Relaxed surfaces of Rh3In5TeAl (Fmm2)

Miller indices refer to the conventional cell with roughly a = 13.1 Å, b = 13.0 Å, c = 9.2 Å. A slab's termination, or an adsorbate's site, needn't be the most stable one. Unless it was free, the lattice is the bulk crystal's, which may come from another functional.

A (010) slab (4 Al, 20 In, 12 Rh and 4 Te atoms), relaxed in RPBE:
40
Lattice="8.2116 0 0 -2.7659 7.7318 0 0 0 27.7471" pbc="T T F"
In 1.452 7.685 7.424
In 1 1.398 8.069
In 4.685 6.564 8.421
Rh 6.279 1.263 8.495
Rh -0.793 6.522 8.494
In 4.243 2.992 8.925
In 1.311 4.87 8.891
Te -0.874 2.668 10.476
Rh 1.901 2.72 10.544
Rh 3.64 5.191 10.497
Al 5.695 0.028 10.58
Te 2.78 0.136 10.584
Al -1.856 5.413 10.561
In 4.125 3.064 12.264
In 1.459 4.925 12.26
In 4.671 6.631 12.599
Rh 6.324 1.473 12.675
Rh -0.765 6.467 12.715
In 0.919 1.385 12.822
In 4.178 0.123 13.882
In -1.311 3.989 13.865
In 3.642 5.251 14.925
Rh 4.724 2.601 15.032
In 1.948 2.765 15.148
Rh 0.835 5.339 15.072
In 6.947 1.059 15.487
In -1.363 6.929 15.483
Rh 0.917 1.325 17.25
Al 3.633 1.547 17.186
Al 0.206 3.894 17.168
Te 5.503 4.002 17.163
Rh 4.624 6.586 17.203
Te 1.848 6.534 17.271
In -1.246 6.858 18.822
In 6.8 1.004 18.856
In 1.962 2.698 19.326
Rh 4.696 2.656 19.253
Rh 0.79 5.129 19.252
In 3.723 5.264 19.678
In -1.271 3.819 20.323

A (010) slab with O added as an adsorbate (4 Al, 20 In, 1 O, 12 Rh and 4 Te atoms), relaxed in RPBE with the first 27 atoms held:
41
Lattice="8.2116 0 0 -2.7659 7.7318 0 0 0 27.7471" pbc="T T F"
In 1.452 7.685 6.174
In 1 1.398 6.819
Rh 6.279 1.263 7.245
Rh -0.793 6.522 7.244
In 4.685 6.564 7.171
In 1.311 4.87 7.641
In 4.243 2.992 7.675
Te -0.874 2.668 9.226
Rh 3.64 5.191 9.247
Al 5.695 0.028 9.33
Te 2.78 0.136 9.334
Rh 1.901 2.72 9.294
Al -1.856 5.413 9.311
In 4.125 3.064 11.014
In 1.459 4.925 11.01
In 4.671 6.631 11.349
Rh 6.324 1.473 11.425
Rh -0.765 6.467 11.465
In 0.919 1.385 11.572
In 4.178 0.123 12.632
In -1.311 3.989 12.615
In 3.642 5.251 13.675
Rh 4.724 2.601 13.782
Rh 0.835 5.339 13.822
In 1.948 2.765 13.898
In 6.947 1.059 14.237
In -1.363 6.929 14.233
Al 3.626 1.557 15.935
Al 0.21 3.897 15.919
Te 5.497 4.001 15.914
Rh 4.614 6.574 15.862
Rh 0.908 1.325 16.01
Te 1.858 6.551 16.031
In 6.825 0.994 17.663
In -1.339 6.856 17.689
Rh 4.683 2.656 18.003
Rh 0.783 5.124 18.01
In 1.906 2.622 18.127
In 3.603 5.123 18.506
O 4.796 6.885 18.653
In -1.286 3.801 19.114

A (010) slab with O added as an adsorbate (4 Al, 20 In, 1 O, 12 Rh and 4 Te atoms), relaxed in RPBE with the first 27 atoms held:
41
Lattice="8.2116 0 0 -2.7659 7.7318 0 0 0 27.7471" pbc="T T F"
In 1.452 7.685 6.174
In 1 1.398 6.819
Rh 6.279 1.263 7.245
Rh -0.793 6.522 7.244
In 4.685 6.564 7.171
In 1.311 4.87 7.641
In 4.243 2.992 7.675
Te -0.874 2.668 9.226
Rh 3.64 5.191 9.247
Al 5.695 0.028 9.33
Te 2.78 0.136 9.334
Rh 1.901 2.72 9.294
Al -1.856 5.413 9.311
In 4.125 3.064 11.014
In 1.459 4.925 11.01
In 4.671 6.631 11.349
Rh 6.324 1.473 11.425
Rh -0.765 6.467 11.465
In 0.919 1.385 11.572
In 4.178 0.123 12.632
In -1.311 3.989 12.615
In 3.642 5.251 13.675
Rh 4.724 2.601 13.782
Rh 0.835 5.339 13.822
In 1.948 2.765 13.898
In 6.947 1.059 14.237
In -1.363 6.929 14.233
Al 3.538 1.311 15.736
Al 0.201 3.918 15.905
Rh 0.883 1.344 15.97
Te 5.553 4.003 15.98
Te 1.938 6.466 15.968
Rh 4.672 6.605 16.008
O 3.671 1.437 17.525
In -1.097 6.883 17.483
In 6.94 1.084 17.715
Rh 0.935 5.173 18.018
In 1.926 2.722 18.073
Rh 4.971 2.877 18.321
In 3.802 5.364 18.513
In -1.137 4.097 19.228

A (010) slab with O added as an adsorbate (4 Al, 20 In, 1 O, 12 Rh and 4 Te atoms), relaxed in RPBE with the first 27 atoms held:
41
Lattice="8.2116 0 0 -2.7659 7.7318 0 0 0 27.7471" pbc="T T F"
In 1.452 7.685 6.174
In 1 1.398 6.819
Rh 6.279 1.263 7.245
Rh -0.793 6.522 7.244
In 4.685 6.564 7.171
In 1.311 4.87 7.641
In 4.243 2.992 7.675
Te -0.874 2.668 9.226
Rh 3.64 5.191 9.247
Al 5.695 0.028 9.33
Te 2.78 0.136 9.334
Rh 1.901 2.72 9.294
Al -1.856 5.413 9.311
In 4.125 3.064 11.014
In 1.459 4.925 11.01
In 4.671 6.631 11.349
Rh 6.324 1.473 11.425
Rh -0.765 6.467 11.465
In 0.919 1.385 11.572
In 4.178 0.123 12.632
In -1.311 3.989 12.615
In 3.642 5.251 13.675
Rh 4.724 2.601 13.782
Rh 0.835 5.339 13.822
In 1.948 2.765 13.898
In 6.947 1.059 14.237
In -1.363 6.929 14.233
Al 3.617 1.554 15.906
Al 0.233 3.877 15.936
Te 5.5 3.985 15.919
Rh 4.572 6.587 15.936
Te 1.833 6.575 15.996
Rh 0.939 1.298 16.05
In 6.853 1.077 17.582
In -1.321 6.752 17.65
Rh 4.674 2.578 17.983
Rh 0.921 5.123 17.989
In 1.957 2.623 18.158
In 3.748 5.22 18.406
In -1.281 3.9 19.16
O 5.661 5.736 19.224

A (010) slab with CO added as an adsorbate (4 Al, 1 C, 20 In, 1 O, 12 Rh and 4 Te atoms), relaxed in RPBE with the first 27 atoms held:
42
Lattice="8.2116 0 0 -2.7659 7.7318 0 0 0 27.7471" pbc="T T F"
In 1.452 7.685 6.174
In 1 1.398 6.819
Rh 6.279 1.263 7.245
Rh -0.793 6.522 7.244
In 4.685 6.564 7.171
In 1.311 4.87 7.641
In 4.243 2.992 7.675
Te -0.874 2.668 9.226
Rh 3.64 5.191 9.247
Al 5.695 0.028 9.33
Te 2.78 0.136 9.334
Rh 1.901 2.72 9.294
Al -1.856 5.413 9.311
In 4.125 3.064 11.014
In 1.459 4.925 11.01
In 4.671 6.631 11.349
Rh 6.324 1.473 11.425
Rh -0.765 6.467 11.465
In 0.919 1.385 11.572
In 4.178 0.123 12.632
In -1.311 3.989 12.615
In 3.642 5.251 13.675
Rh 4.724 2.601 13.782
Rh 0.835 5.339 13.822
In 1.948 2.765 13.898
In 6.947 1.059 14.237
In -1.363 6.929 14.233
Al 3.601 1.455 15.909
Al 0.175 3.901 15.898
Rh 4.607 6.576 15.93
Rh 0.936 1.323 15.997
Te 5.428 3.941 16.017
Te 1.861 6.508 16.03
In -1.273 6.833 17.521
In 6.875 1.014 17.552
In 1.979 2.765 18.013
Rh 0.771 5.142 18.003
Rh 4.704 2.5 18.218
In 3.707 5.333 18.552
In -1.274 3.875 19.129
C 4.288 1.426 19.695
O 4.067 0.752 20.623

A (010) slab with CO added as an adsorbate (4 Al, 1 C, 20 In, 1 O, 12 Rh and 4 Te atoms), relaxed in RPBE with the first 27 atoms held:
42
Lattice="8.2116 0 0 -2.7659 7.7318 0 0 0 27.7471" pbc="T T F"
In 1.452 7.685 6.174
In 1 1.398 6.819
Rh 6.279 1.263 7.245
Rh -0.793 6.522 7.244
In 4.685 6.564 7.171
In 1.311 4.87 7.641
In 4.243 2.992 7.675
Te -0.874 2.668 9.226
Rh 3.64 5.191 9.247
Al 5.695 0.028 9.33
Te 2.78 0.136 9.334
Rh 1.901 2.72 9.294
Al -1.856 5.413 9.311
In 4.125 3.064 11.014
In 1.459 4.925 11.01
In 4.671 6.631 11.349
Rh 6.324 1.473 11.425
Rh -0.765 6.467 11.465
In 0.919 1.385 11.572
In 4.178 0.123 12.632
In -1.311 3.989 12.615
In 3.642 5.251 13.675
Rh 4.724 2.601 13.782
Rh 0.835 5.339 13.822
In 1.948 2.765 13.898
In 6.947 1.059 14.237
In -1.363 6.929 14.233
Al 3.632 1.54 15.942
Al 0.186 3.927 15.924
Te 5.507 4.002 15.899
Rh 0.928 1.331 16.003
Rh 4.611 6.572 15.965
Te 1.841 6.502 16.051
In 6.809 1.038 17.548
In -1.25 6.89 17.56
Rh 4.693 2.673 17.988
In 1.95 2.793 18.031
Rh 0.815 5.298 18.312
In 3.781 5.285 18.475
In -1.29 3.829 19.091
C 1.057 6.177 19.98
O 1.154 6.715 21.011
